Relaxed structures: KLiSnN2

Biaxial strain was applied to KLiSnN2 in the (100) plane. Positive strain is tensile. Indices refer to the conventional cell of the ordered crystal (P-4m2). The atoms and the rest of the lattice relaxed, so that the only stress is the imposed one.

KLiSnN2 (P-4m2), relaxed in PBEsol+D3(BJ) (GPAW):
{"group": "P-4m2", "cell": {"a": 3.667, "c": 6.102}, "sites": [["K", "1a", 0, 0, 0], ["Li", "1d", 0, 0, 0.5], ["N", "2g", 0, 0.5, 0.3347], ["Sn", "1c", 0.5, 0.5, 0.5]]}

KLiSnN2 (P-4m2), -1% biaxial strain in the (100) plane, relaxed in PBEsol (VASP):
{"group": "Pmm2", "cell": {"a": 3.66, "b": 3.716, "c": 6.156}, "sites": [["K", "1a", 0, 0, 0.0003], ["Li", "1a", 0, 0, 0.4981], ["N", "1b", 0, 0.5, 0.3368], ["N", "1c", 0.5, 0, 0.6626], ["Sn", "1d", 0.5, 0.5, 0.5021]]}

KLiSnN2 (P-4m2), -1% biaxial strain in the (100) plane, relaxed in r2SCAN (VASP):
{"group": "Pmm2", "cell": {"a": 3.665, "b": 3.721, "c": 6.193}, "sites": [["K", "1a", 0, 0, 0.0005], ["Li", "1a", 0, 0, 0.4975], ["N", "1b", 0, 0.5, 0.3395], ["N", "1c", 0.5, 0, 0.6601], ["Sn", "1d", 0.5, 0.5, 0.5024]]}

KLiSnN2 (P-4m2), -0.5% biaxial strain in the (100) plane, relaxed in PBEsol (VASP):
{"group": "Pmm2", "cell": {"a": 3.678, "b": 3.706, "c": 6.187}, "sites": [["K", "1a", 0, 0, 0.0001], ["Li", "1a", 0, 0, 0.4991], ["N", "1b", 0, 0.5, 0.3376], ["N", "1c", 0.5, 0, 0.6621], ["Sn", "1d", 0.5, 0.5, 0.501]]}

KLiSnN2 (P-4m2), -0.5% biaxial strain in the (100) plane, relaxed in r2SCAN (VASP):
{"group": "Pmm2", "cell": {"a": 3.683, "b": 3.711, "c": 6.224}, "sites": [["K", "1a", 0, 0, 0.0002], ["Li", "1a", 0, 0, 0.4992], ["N", "1b", 0, 0.5, 0.3402], ["N", "1c", 0.5, 0, 0.6595], ["Sn", "1d", 0.5, 0.5, 0.501]]}

KLiSnN2 (P-4m2), +0.5% biaxial strain in the (100) plane, relaxed in PBEsol (VASP):
{"group": "Pmm2", "cell": {"a": 3.688, "b": 3.715, "c": 6.249}, "sites": [["K", "1a", 0, 0, 0.0001], ["Li", "1a", 0, 0, 0.4992], ["N", "1b", 0, 0.5, 0.3389], ["N", "1c", 0.5, 0, 0.6608], ["Sn", "1d", 0.5, 0.5, 0.501]]}

KLiSnN2 (P-4m2), +0.5% biaxial strain in the (100) plane, relaxed in r2SCAN (VASP):
{"group": "Pmm2", "cell": {"a": 3.693, "b": 3.72, "c": 6.287}, "sites": [["K", "1a", 0, 0, 0.0002], ["Li", "1a", 0, 0, 0.4986], ["N", "1b", 0, 0.5, 0.3417], ["N", "1c", 0.5, 0, 0.6583], ["Sn", "1d", 0.5, 0.5, 0.5012]]}

KLiSnN2 (P-4m2), +1% biaxial strain in the (100) plane, relaxed in PBEsol (VASP):
{"group": "Pmm2", "cell": {"a": 3.68, "b": 3.734, "c": 6.28}, "sites": [["K", "1a", 0, 0, 0.0001], ["Li", "1a", 0, 0, 0.4985], ["N", "1b", 0, 0.5, 0.3395], ["N", "1c", 0.5, 0, 0.66], ["Sn", "1d", 0.5, 0.5, 0.5019]]}

KLiSnN2 (P-4m2), +1% biaxial strain in the (100) plane, relaxed in PBEsol+D3(BJ) (GPAW):
{"group": "Pmm2", "cell": {"a": 3.648, "b": 3.702, "c": 6.166}, "sites": [["K", "1a", 0, 0, 0.0003], ["Li", "1a", 0, 0, 0.4978], ["N", "1b", 0, 0.5, 0.3358], ["N", "1c", 0.5, 0, 0.6639], ["Sn", "1d", 0.5, 0.5, 0.5022]]}

KLiSnN2 (P-4m2), +1% biaxial strain in the (100) plane, relaxed in r2SCAN (VASP):
{"group": "Pmm2", "cell": {"a": 3.685, "b": 3.739, "c": 6.318}, "sites": [["K", "1a", 0, 0, 0.0002], ["Li", "1a", 0, 0, 0.498], ["N", "1b", 0, 0.5, 0.3422], ["N", "1c", 0.5, 0, 0.6574], ["Sn", "1d", 0.5, 0.5, 0.5021]]}

KLiSnN2 (P-4m2), +1% biaxial strain in the (100) plane, other dimensions held, relaxed in PBEsol (VASP):
{"group": "Pmm2", "cell": {"a": 3.697, "b": 3.734, "c": 6.28}, "sites": [["K", "1a", 0, 0, 0.0001], ["Li", "1a", 0, 0, 0.499], ["N", "1b", 0, 0.5, 0.3402], ["N", "1c", 0.5, 0, 0.6595], ["Sn", "1d", 0.5, 0.5, 0.5013]]}

KLiSnN2 (P-4m2), +1% biaxial strain in the (100) plane, other dimensions held, relaxed in r2SCAN (VASP):
{"group": "Pmm2", "cell": {"a": 3.702, "b": 3.739, "c": 6.318}, "sites": [["K", "1a", 0, 0, 0.0001], ["Li", "1a", 0, 0, 0.4995], ["N", "1b", 0, 0.5, 0.3426], ["N", "1c", 0.5, 0, 0.6568], ["Sn", "1d", 0.5, 0.5, 0.501]]}
